Relaxed structures from a DFT study of Ni(iPr-amd)2 adsorbed on Si-terminated NiSi2(111)

They can include metastable forms and reference structures, such as a clean host or a free molecule. Learned potentials proposed many of the starting structures, and made any amorphous part.

A slab (C16H34N4Ni49Si96), relaxed in rev-vdW-DF2 with the first 72 atoms held:
199
Lattice="13.3188 0 0 -6.6594 11.5344 0 0 0 30" pbc="T T F"
Si 2.22 0 6
Si 8.879 0 6
Si -1.11 1.922 6
Si 5.549 1.922 6
Si 2.22 3.845 6
Si 8.879 3.845 6
Si -1.11 5.767 6
Si 5.55 5.767 6
Si -4.44 7.69 6
Si 2.22 7.69 6
Si -1.11 9.612 6
Si 5.55 9.612 6
Ni 4.44 0 6.785
Ni 11.099 0 6.785
Ni 1.11 1.922 6.785
Ni 7.769 1.922 6.785
Ni -2.22 3.845 6.785
Ni 4.44 3.845 6.785
Ni 1.11 5.767 6.785
Ni 7.769 5.767 6.785
Ni -2.22 7.69 6.785
Ni 4.44 7.69 6.785
Ni -5.549 9.612 6.785
Ni 1.11 9.612 6.785
Si 0 0 7.57
Si 6.659 0 7.57
Si 3.33 1.922 7.57
Si 9.989 1.922 7.57
Si 0 3.845 7.57
Si 6.659 3.845 7.57
Si -3.33 5.767 7.57
Si 3.33 5.767 7.57
Si 0 7.69 7.57
Si 6.659 7.69 7.57
Si -3.33 9.612 7.57
Si 3.33 9.612 7.57
Si 4.44 0 9.139
Si 11.099 0 9.139
Si 1.11 1.922 9.139
Si 7.769 1.922 9.139
Si -2.22 3.845 9.139
Si 4.44 3.845 9.139
Si 1.11 5.767 9.139
Si 7.769 5.767 9.139
Si -2.22 7.69 9.139
Si 4.44 7.69 9.139
Si -5.549 9.612 9.139
Si 1.11 9.612 9.139
Ni 0 0 9.924
Ni 6.659 0 9.924
Ni 3.33 1.922 9.924
Ni 9.989 1.922 9.924
Ni 0 3.845 9.924
Ni 6.659 3.845 9.924
Ni -3.33 5.767 9.924
Ni 3.33 5.767 9.924
Ni 0 7.69 9.924
Ni 6.659 7.69 9.924
Ni -3.33 9.612 9.924
Ni 3.33 9.612 9.924
Si 2.22 0 10.709
Si 8.879 0 10.709
Si -1.11 1.922 10.709
Si 5.549 1.922 10.709
Si 2.22 3.845 10.709
Si 8.879 3.845 10.709
Si -1.11 5.767 10.709
Si 5.55 5.767 10.709
Si -4.44 7.69 10.709
Si 2.22 7.69 10.709
Si -1.11 9.612 10.709
Si 5.55 9.612 10.709
Si 0.002 0.012 12.283
Si 6.681 0.011 12.28
Si 3.336 1.926 12.281
Si 9.999 1.928 12.282
Si 0.006 3.848 12.281
Si 6.662 3.86 12.269
Si -3.323 5.78 12.278
Si 3.325 5.764 12.281
Si 0.006 7.703 12.27
Si 6.659 7.712 12.28
Si -3.326 9.627 12.279
Si 3.341 9.617 12.284
Ni -1.099 5.785 13.047
Ni 2.22 0.01 13.063
Ni 8.906 0.002 13.086
Ni -1.106 1.925 13.057
Ni 5.569 1.932 13.056
Ni 2.215 3.829 13.074
Ni 8.877 3.855 13.05
Ni 5.548 5.781 13.054
Ni -4.439 7.705 13.062
Ni 2.217 7.683 13.064
Ni -1.101 9.627 13.056
Ni 5.552 9.629 13.086
Si 4.432 0.01 13.837
Si 4.435 3.847 13.838
Si -2.209 3.851 13.81
Si 7.768 5.772 13.837
Si -2.212 7.696 13.839
Si 1.118 9.612 13.845
Si 11.125 0.009 13.937
Si 1.093 1.907 13.916
Si 7.784 1.925 13.856
Si 1.108 5.75 13.863
Si 4.439 7.705 13.851
Si -5.552 9.627 13.879
Si 5.572 1.932 15.424
Si 8.874 3.871 15.426
Si -1.102 5.788 15.445
Si 5.545 5.78 15.425
Si -4.441 7.703 15.436
Si 2.206 7.666 15.435
Si -1.098 9.622 15.43
Si 2.204 0.007 15.469
Si 8.909 0.002 15.471
Si -1.113 1.93 15.475
Si 2.192 3.809 15.479
Si 5.571 9.651 15.506
Ni 4.45 0.019 16.128
Ni 4.445 3.849 16.137
Ni -2.228 3.887 16.076
Ni 7.761 5.779 16.143
Ni -2.212 7.707 16.143
Ni 1.113 9.604 16.148
Ni 1.073 1.88 16.24
Ni 7.797 1.931 16.166
Ni 1.103 5.727 16.166
Ni 4.437 7.696 16.151
Ni -5.544 9.634 16.178
Ni 11.133 0.006 16.291
Si -3.319 9.606 16.848
Si 6.653 0.013 16.875
Si 3.329 1.946 16.862
Si 10.023 1.979 16.902
Si 6.656 3.849 16.862
Si -3.316 5.768 16.88
Si 3.33 5.766 16.868
Si 0.002 7.674 16.901
Si 6.672 7.696 16.875
Si 3.321 9.591 16.872
Si -0.091 3.796 17.05
Si 13.261 0.03 17.346
H 2.598 0.086 18.362
Ni 11.118 1.22 18.637
N -0.212 3.779 18.821
H 2.042 11.364 18.807
H 8.61 3.869 18.858
H 1.782 3.284 18.974
N 6.728 10.965 19.111
H 1.526 5.853 19.233
H 4.915 8.392 19.371
H -5.012 9.557 19.413
C -4.197 11.526 19.444
C -1.414 3.917 19.54
N 11.066 2.923 19.587
C 1.036 3.758 19.642
H -1.219 6.038 19.581
C 5.59 10.388 19.672
N 4.501 11.107 19.741
C -5.315 10.56 19.781
H 2.27 0.991 19.85
C 8.74 3.941 19.946
H 6.607 8.48 19.873
C 1.99 11.085 19.869
H -3.245 11.153 19.852
C 5.619 8.921 20.038
H 1.18 10.349 19.978
C 1.596 5.128 20.055
H 3.284 9.411 20.079
H 8.92 4.996 20.194
C -1.587 5.241 20.244
H 9.4 1.976 20.271
H 2.66 5.018 20.318
H 8.362 0.443 20.445
C 9.826 2.976 20.422
H 7.783 3.65 20.409
C 3.306 10.479 20.356
H -2.623 5.455 20.509
H 0.399 1.895 20.569
C 0.846 2.855 20.862
H 1.078 5.539 20.934
H 5.306 8.721 21.071
H -0.986 5.277 21.167
C -5.455 10.529 21.311
H 1.814 2.67 21.352
H 0.187 3.327 21.608
H 7.191 9.751 21.686
H -4.463 10.343 21.748
H -5.812 11.502 21.681
C 10.143 3.082 21.916
C 3.401 10.594 21.883
H 10.069 0.12 22.175
H 10.936 2.371 22.193
H 10.459 4.089 22.216
H 4.309 10.126 22.285
H 2.527 10.116 22.351
H 9.24 2.83 22.494

A slab (C16H34N4Ni49Si96), relaxed in rev-vdW-DF2 with the first 72 atoms held:
199
Lattice="13.3188 0 0 -6.6594 11.5344 0 0 0 30" pbc="T T F"
Si 2.22 0 6
Si 8.879 0 6
Si -1.11 1.922 6
Si 5.549 1.922 6
Si 2.22 3.845 6
Si 8.879 3.845 6
Si -1.11 5.767 6
Si 5.55 5.767 6
Si -4.44 7.69 6
Si 2.22 7.69 6
Si -1.11 9.612 6
Si 5.55 9.612 6
Ni 4.44 0 6.785
Ni 11.099 0 6.785
Ni 1.11 1.922 6.785
Ni 7.769 1.922 6.785
Ni -2.22 3.845 6.785
Ni 4.44 3.845 6.785
Ni 1.11 5.767 6.785
Ni 7.769 5.767 6.785
Ni -2.22 7.69 6.785
Ni 4.44 7.69 6.785
Ni -5.549 9.612 6.785
Ni 1.11 9.612 6.785
Si 0 0 7.57
Si 6.659 0 7.57
Si 3.33 1.922 7.57
Si 9.989 1.922 7.57
Si 0 3.845 7.57
Si 6.659 3.845 7.57
Si -3.33 5.767 7.57
Si 3.33 5.767 7.57
Si 0 7.69 7.57
Si 6.659 7.69 7.57
Si -3.33 9.612 7.57
Si 3.33 9.612 7.57
Si 4.44 0 9.139
Si 11.099 0 9.139
Si 1.11 1.922 9.139
Si 7.769 1.922 9.139
Si -2.22 3.845 9.139
Si 4.44 3.845 9.139
Si 1.11 5.767 9.139
Si 7.769 5.767 9.139
Si -2.22 7.69 9.139
Si 4.44 7.69 9.139
Si -5.549 9.612 9.139
Si 1.11 9.612 9.139
Ni 0 0 9.924
Ni 6.659 0 9.924
Ni 3.33 1.922 9.924
Ni 9.989 1.922 9.924
Ni 0 3.845 9.924
Ni 6.659 3.845 9.924
Ni -3.33 5.767 9.924
Ni 3.33 5.767 9.924
Ni 0 7.69 9.924
Ni 6.659 7.69 9.924
Ni -3.33 9.612 9.924
Ni 3.33 9.612 9.924
Si 2.22 0 10.709
Si 8.879 0 10.709
Si -1.11 1.922 10.709
Si 5.549 1.922 10.709
Si 2.22 3.845 10.709
Si 8.879 3.845 10.709
Si -1.11 5.767 10.709
Si 5.55 5.767 10.709
Si -4.44 7.69 10.709
Si 2.22 7.69 10.709
Si -1.11 9.612 10.709
Si 5.55 9.612 10.709
Si 0.007 0.01 12.279
Si 6.67 0.017 12.281
Si 3.341 1.942 12.278
Si 9.995 1.932 12.277
Si 0.009 3.857 12.274
Si 6.662 3.857 12.28
Si -3.326 5.768 12.279
Si 3.334 5.788 12.279
Si 0.007 7.698 12.281
Si 6.662 7.705 12.274
Si -3.314 9.624 12.278
Si 3.332 9.626 12.284
Ni -4.433 7.695 13.049
Ni 2.232 0.015 13.055
Ni 8.887 0.018 13.055
Ni -1.102 1.93 13.064
Ni 5.556 1.938 13.067
Ni 8.875 3.839 13.079
Ni 2.224 3.866 13.07
Ni -1.107 5.765 13.058
Ni 5.551 5.788 13.066
Ni 2.219 7.705 13.066
Ni -1.088 9.625 13.055
Ni 5.552 9.622 13.066
Si 4.459 -0.001 13.85
Si 1.118 1.936 13.84
Si 7.773 5.772 13.841
Si -2.206 7.702 13.832
Si -5.549 9.617 13.832
Si 11.092 0.003 13.856
Si 7.764 1.904 13.893
Si -2.218 3.849 13.854
Si 4.447 3.853 13.854
Si 1.11 5.79 13.868
Si 4.429 7.706 13.868
Si 1.13 9.634 13.9
Si 2.251 0.014 15.422
Si -1.104 1.937 15.438
Si -1.107 5.768 15.444
Si 5.546 5.796 15.443
Si -4.427 7.697 15.421
Si 8.903 0.021 15.468
Si 5.552 1.923 15.469
Si 8.873 3.812 15.456
Si 2.229 3.886 15.451
Si 2.223 7.709 15.472
Si -1.065 9.621 15.458
Si 5.542 9.616 15.473
Ni 1.133 1.952 16.142
Ni 7.78 5.767 16.143
Ni -2.197 7.697 16.123
Ni -5.535 9.619 16.127
Ni 11.115 0.012 16.155
Ni 7.745 1.88 16.223
Ni 11.092 3.837 16.166
Ni 4.448 3.873 16.16
Ni 1.095 5.797 16.179
Ni 4.429 7.711 16.172
Ni 1.187 9.66 16.19
Ni -2.198 11.53 16.152
Si 0.043 0.026 16.812
Si -3.321 5.779 16.845
Si 3.35 1.936 16.874
Si 9.981 1.91 16.927
Si 0.001 3.866 16.893
Si 6.668 3.852 16.861
Si 3.33 5.801 16.918
Si 6.668 7.692 16.879
Si -3.315 9.617 16.86
Si 0.027 7.763 16.981
Si 3.351 9.665 17.128
Si -0.037 11.473 17.14
Ni 0.475 9.272 18.55
H 4.881 11.314 18.67
H -1.804 7.044 18.937
N 3.7 9.667 18.902
N -0.209 11.467 18.975
H 6.013 2.618 19.126
H 6.457 9.288 19.096
H 8.11 1.1 19.311
H 1.016 5.93 19.256
H 4.043 1 19.383
C 4.72 10.589 19.485
N -1.235 9.538 19.595
C -1.338 10.833 19.556
C 3.171 8.675 19.731
H 5.029 7.629 19.822
N 1.881 8.494 19.778
H -3.279 9.059 19.769
C 6.109 10.03 19.829
H 6.827 10.868 19.802
C 7.169 0.903 19.855
C 4.156 0.116 20.027
C -2.168 7.238 19.953
H -3.438 11.073 19.983
C 6.465 2.251 20.058
H -3.148 6.746 20.054
C -2.321 8.734 20.217
H 9.948 0.443 20.337
H 2.379 5.632 20.349
C 1.364 6.05 20.292
H 7.205 2.998 20.385
C 4.175 7.831 20.483
H 0.205 7.77 20.65
H -1.482 6.761 20.667
C 1.268 7.516 20.721
C 4.151 11.381 20.657
H 5.681 2.199 20.827
H 3.751 6.876 20.794
H 6.158 9.587 20.834
H 0.715 5.441 20.941
H 11.579 0.536 21.041
H 4.292 0.466 21.063
H 1.322 10.814 21.057
C 7.484 0.248 21.2
H 4.552 8.346 21.379
H 3.837 10.728 21.488
C -2.365 8.973 21.733
H 6.562 0.082 21.78
H 8.137 0.901 21.797
H -2.61 10.007 22.001
C 1.632 7.755 22.194
H -3.123 8.316 22.183
H -1.39 8.723 22.18
H 1.598 8.83 22.431
H 2.617 7.368 22.481
H 0.885 7.249 22.826

A slab (C16H34N4Ni49Si96), relaxed in rev-vdW-DF2 with the first 72 atoms held:
199
Lattice="13.3188 0 0 -6.6594 11.5344 0 0 0 30" pbc="T T F"
Si 2.22 0 6
Si 8.879 0 6
Si -1.11 1.922 6
Si 5.549 1.922 6
Si 2.22 3.845 6
Si 8.879 3.845 6
Si -1.11 5.767 6
Si 5.55 5.767 6
Si -4.44 7.69 6
Si 2.22 7.69 6
Si -1.11 9.612 6
Si 5.55 9.612 6
Ni 4.44 0 6.785
Ni 11.099 0 6.785
Ni 1.11 1.922 6.785
Ni 7.769 1.922 6.785
Ni -2.22 3.845 6.785
Ni 4.44 3.845 6.785
Ni 1.11 5.767 6.785
Ni 7.769 5.767 6.785
Ni -2.22 7.69 6.785
Ni 4.44 7.69 6.785
Ni -5.549 9.612 6.785
Ni 1.11 9.612 6.785
Si 0 0 7.57
Si 6.659 0 7.57
Si 3.33 1.922 7.57
Si 9.989 1.922 7.57
Si 0 3.845 7.57
Si 6.659 3.845 7.57
Si -3.33 5.767 7.57
Si 3.33 5.767 7.57
Si 0 7.69 7.57
Si 6.659 7.69 7.57
Si -3.33 9.612 7.57
Si 3.33 9.612 7.57
Si 4.44 0 9.139
Si 11.099 0 9.139
Si 1.11 1.922 9.139
Si 7.769 1.922 9.139
Si -2.22 3.845 9.139
Si 4.44 3.845 9.139
Si 1.11 5.767 9.139
Si 7.769 5.767 9.139
Si -2.22 7.69 9.139
Si 4.44 7.69 9.139
Si -5.549 9.612 9.139
Si 1.11 9.612 9.139
Ni 0 0 9.924
Ni 6.659 0 9.924
Ni 3.33 1.922 9.924
Ni 9.989 1.922 9.924
Ni 0 3.845 9.924
Ni 6.659 3.845 9.924
Ni -3.33 5.767 9.924
Ni 3.33 5.767 9.924
Ni 0 7.69 9.924
Ni 6.659 7.69 9.924
Ni -3.33 9.612 9.924
Ni 3.33 9.612 9.924
Si 2.22 0 10.709
Si 8.879 0 10.709
Si -1.11 1.922 10.709
Si 5.549 1.922 10.709
Si 2.22 3.845 10.709
Si 8.879 3.845 10.709
Si -1.11 5.767 10.709
Si 5.55 5.767 10.709
Si -4.44 7.69 10.709
Si 2.22 7.69 10.709
Si -1.11 9.612 10.709
Si 5.55 9.612 10.709
Si 0.011 0.013 12.283
Si 6.664 0.008 12.276
Si 3.333 1.931 12.281
Si 9.998 1.934 12.274
Si 0.004 3.863 12.277
Si 6.665 3.855 12.283
Si -3.323 5.784 12.282
Si 3.339 5.776 12.272
Si 0.013 7.704 12.283
Si 6.667 7.703 12.28
Si -3.323 9.621 12.282
Si 3.35 9.622 12.279
Ni -4.437 7.701 13.045
Ni 2.225 0.004 13.067
Ni 8.89 0.007 13.055
Ni -1.106 1.942 13.065
Ni 5.55 1.924 13.066
Ni 2.22 3.858 13.063
Ni 8.891 3.853 13.062
Ni -1.105 5.788 13.073
Ni 5.549 5.777 13.059
Ni 2.246 7.698 13.067
Ni -1.102 9.621 13.064
Ni 5.569 9.625 13.069
Si 11.112 0 13.847
Si 1.119 1.922 13.848
Si 7.775 1.927 13.839
Si 4.443 3.856 13.848
Si 1.115 5.78 13.85
Si 7.77 5.782 13.837
Si 1.114 9.614 13.842
Si -2.214 3.859 13.861
Si -2.235 7.709 13.883
Si 4.468 7.699 13.88
Si -5.534 9.605 13.901
Si -2.223 11.527 13.871
Si 8.892 0.008 15.424
Si -1.102 1.947 15.439
Si 5.55 1.909 15.438
Si 8.886 3.846 15.443
Si 2.229 3.862 15.441
Si 2.263 7.691 15.44
Si -1.106 5.79 15.454
Si 5.558 5.786 15.466
Si -4.444 7.696 15.479
Si -1.106 9.626 15.457
Si 5.587 9.618 15.473
Si -4.438 11.529 15.467
Ni 11.113 0.016 16.146
Ni 1.118 1.94 16.15
Ni 7.776 1.916 16.145
Ni 7.772 5.761 16.118
Ni 1.127 9.617 16.144
Ni 4.445 3.847 16.152
Ni -2.216 3.868 16.177
Ni 1.127 5.784 16.157
Ni -2.218 7.734 16.189
Ni 4.488 7.709 16.192
Ni -5.526 9.605 16.218
Ni -2.23 11.51 16.18
Si 0.021 0.015 16.884
Si 6.665 0.003 16.882
Si 3.349 1.928 16.867
Si 10.001 1.927 16.878
Si 0.009 3.854 16.897
Si 6.675 3.856 16.854
Si -3.325 5.79 16.916
Si 3.357 5.78 16.916
Si 0.017 7.707 16.855
Si 3.333 9.62 16.854
Si -3.35 9.562 17.133
Si 6.75 7.645 17.154
Ni -3.449 7.393 18.41
H 5.525 9.74 18.488
H 2.462 0.559 18.908
H 8.992 3.687 18.937
N 6.674 7.412 18.974
N -3.312 9.478 18.98
H -0.211 6.034 19.166
H -5.319 9.833 19.196
H 4.558 7.454 19.296
H -1.528 11.401 19.381
H 6.807 4.32 19.492
C 5.366 9.433 19.529
C 7.378 6.359 19.572
N 8.685 6.356 19.561
C 5.467 7.923 19.723
C -2.063 9.34 19.66
N -1.697 8.119 19.825
H 4.364 9.779 19.826
C -4.421 10.1 19.776
C 2.283 0.088 19.885
H 5.485 5.385 19.948
H -2.803 5.537 19.938
C 9.236 3.852 19.997
H 0.391 8.38 20.002
C 6.554 5.204 20.098
H -0.234 10.399 20.096
C -1.319 10.578 20.076
H 1.308 0.452 20.247
H 10.162 3.292 20.203
C -0.112 6.299 20.228
H 6.108 9.957 20.15
C 9.496 5.334 20.294
H 0.918 6.065 20.538
C -0.417 7.777 20.465
H 3.053 0.442 20.586
H 8.438 3.414 20.61
H -0.798 5.664 20.811
H -4.597 8.366 21.073
H -1.627 10.897 21.085
H 6.742 4.958 21.151
C 5.497 7.678 21.241
C -4.515 9.456 21.156
H 5.218 6.665 21.546
H 6.488 7.91 21.657
H 4.775 8.366 21.706
H -5.398 9.845 21.684
C 9.492 5.632 21.796
H -3.634 9.696 21.774
H -3.503 6.664 21.989
C -0.458 8.068 21.97
H 8.497 5.49 22.245
H -0.592 9.134 22.192
H 10.19 4.95 22.306
H -1.286 7.511 22.436
H 0.48 7.737 22.44

A slab (C16H34N4Ni49Si96), relaxed in rev-vdW-DF2 with the first 72 atoms held:
199
Lattice="13.3188 0 0 -6.6594 11.5344 0 0 0 30" pbc="T T F"
Si 2.22 0 6
Si 8.879 0 6
Si -1.11 1.922 6
Si 5.549 1.922 6
Si 2.22 3.845 6
Si 8.879 3.845 6
Si -1.11 5.767 6
Si 5.55 5.767 6
Si -4.44 7.69 6
Si 2.22 7.69 6
Si -1.11 9.612 6
Si 5.55 9.612 6
Ni 4.44 0 6.785
Ni 11.099 0 6.785
Ni 1.11 1.922 6.785
Ni 7.769 1.922 6.785
Ni -2.22 3.845 6.785
Ni 4.44 3.845 6.785
Ni 1.11 5.767 6.785
Ni 7.769 5.767 6.785
Ni -2.22 7.69 6.785
Ni 4.44 7.69 6.785
Ni -5.549 9.612 6.785
Ni 1.11 9.612 6.785
Si 0 0 7.57
Si 6.659 0 7.57
Si 3.33 1.922 7.57
Si 9.989 1.922 7.57
Si 0 3.845 7.57
Si 6.659 3.845 7.57
Si -3.33 5.767 7.57
Si 3.33 5.767 7.57
Si 0 7.69 7.57
Si 6.659 7.69 7.57
Si -3.33 9.612 7.57
Si 3.33 9.612 7.57
Si 4.44 0 9.139
Si 11.099 0 9.139
Si 1.11 1.922 9.139
Si 7.769 1.922 9.139
Si -2.22 3.845 9.139
Si 4.44 3.845 9.139
Si 1.11 5.767 9.139
Si 7.769 5.767 9.139
Si -2.22 7.69 9.139
Si 4.44 7.69 9.139
Si -5.549 9.612 9.139
Si 1.11 9.612 9.139
Ni 0 0 9.924
Ni 6.659 0 9.924
Ni 3.33 1.922 9.924
Ni 9.989 1.922 9.924
Ni 0 3.845 9.924
Ni 6.659 3.845 9.924
Ni -3.33 5.767 9.924
Ni 3.33 5.767 9.924
Ni 0 7.69 9.924
Ni 6.659 7.69 9.924
Ni -3.33 9.612 9.924
Ni 3.33 9.612 9.924
Si 2.22 0 10.709
Si 8.879 0 10.709
Si -1.11 1.922 10.709
Si 5.549 1.922 10.709
Si 2.22 3.845 10.709
Si 8.879 3.845 10.709
Si -1.11 5.767 10.709
Si 5.55 5.767 10.709
Si -4.44 7.69 10.709
Si 2.22 7.69 10.709
Si -1.11 9.612 10.709
Si 5.55 9.612 10.709
Si 0.008 0.013 12.281
Si 6.665 0.013 12.274
Si 3.336 1.938 12.282
Si 10.001 1.936 12.282
Si 0.004 3.855 12.282
Si 6.673 3.857 12.277
Si -3.324 5.785 12.282
Si 3.335 5.774 12.281
Si 0.004 7.697 12.276
Si 6.662 7.702 12.272
Si -3.331 9.635 12.279
Si 3.336 9.622 12.284
Ni -1.101 1.93 13.045
Ni 2.221 0.023 13.069
Ni 8.881 0.014 13.062
Ni 5.564 1.935 13.065
Ni 2.221 3.851 13.067
Ni 8.895 3.859 13.073
Ni -1.107 5.778 13.064
Ni 5.561 5.773 13.062
Ni -4.445 7.716 13.067
Ni 2.221 7.69 13.066
Ni -1.109 9.624 13.055
Ni 5.559 9.617 13.059
Si 4.433 0.011 13.847
Si 11.111 0.008 13.837
Si 4.435 3.852 13.848
Si 7.778 5.777 13.85
Si -2.22 7.694 13.842
Si 4.447 7.697 13.848
Si 1.111 9.619 13.839
Si 1.096 1.932 13.901
Si 7.779 1.934 13.861
Si -2.196 3.841 13.883
Si 1.105 5.761 13.871
Si -5.555 9.64 13.88
Si 8.877 0.006 15.443
Si 5.567 1.941 15.439
Si 5.56 5.783 15.44
Si -4.46 7.727 15.44
Si 2.208 7.683 15.438
Si -1.109 9.627 15.424
Si 2.206 0.036 15.473
Si -1.102 1.921 15.479
Si 2.214 3.844 15.466
Si 8.897 3.859 15.454
Si -1.1 5.777 15.457
Si 5.562 9.628 15.466
Ni 4.446 0.02 16.146
Ni 11.094 -0.001 16.118
Ni 4.451 3.861 16.149
Ni -2.224 7.706 16.144
Ni 1.101 9.614 16.145
Ni 1.092 1.94 16.218
Ni 7.787 1.937 16.177
Ni -2.182 3.867 16.19
Ni 1.094 5.746 16.18
Ni 7.776 5.79 16.156
Ni 4.439 7.695 16.152
Ni -5.557 9.662 16.191
Si 6.657 0.012 16.878
Si 3.332 1.948 16.884
Si 10.006 1.938 16.916
Si 6.664 3.857 16.897
Si -3.322 5.79 16.856
Si 3.325 5.786 16.867
Si 0 7.696 16.882
Si 6.657 7.72 16.916
Si -3.325 9.619 16.853
Si 3.332 9.63 16.854
Si -0.034 3.803 17.133
Si 13.237 0.056 17.153
Ni 11.457 2.628 18.411
H 2.347 0.048 18.485
H 8.693 0.011 18.933
H 2.578 4.348 18.914
N -0.127 3.795 18.98
N 6.417 11.407 18.972
H 1.19 2.24 19.197
H 8.656 4.755 19.16
H 7.516 9.599 19.293
H 0.639 6.304 19.386
H 3.678 9.97 19.488
C -4.497 11.291 19.526
N 11.154 1.083 19.561
C 5.154 11.488 19.572
C -0.875 4.805 19.661
C -5.854 10.621 19.72
C 0.968 3.148 19.777
N -2.115 4.508 19.825
H -3.694 10.598 19.822
H 9.528 2.255 19.941
C 2.261 3.954 19.89
H 5.262 9.361 19.945
C 8.712 0.303 19.993
H -2.936 6.446 20.006
H 2.244 0.662 20.147
C -0.18 6.07 20.079
H -0.88 6.918 20.1
C 4.568 10.195 20.095
H 7.763 0.821 20.201
C 8.833 4.968 20.224
C 9.863 1.269 20.295
H 3.065 3.293 20.252
C -3.054 5.443 20.465
H 8.114 5.741 20.536
H 2.177 4.796 20.592
H 2.074 10.925 20.604
H 8.626 4.053 20.8
H -0.444 2.121 21.069
H 0.25 5.962 21.089
H 4.26 10.233 21.148
C 0.456 2.741 21.155
C 7.239 10.522 21.239
H 6.503 9.772 21.543
H 1.235 2.172 21.684
H -5.122 10.242 21.703
H -6.377 11.495 21.656
C 10.122 1.411 21.797
H 0.219 3.621 21.775
H 10.855 2.206 21.992
C -2.784 5.547 21.971
H 10.495 0.477 22.244
H -1.794 5.964 22.196
H 9.183 1.675 22.307
H 10.466 4.55 22.434
H -3.54 6.193 22.442
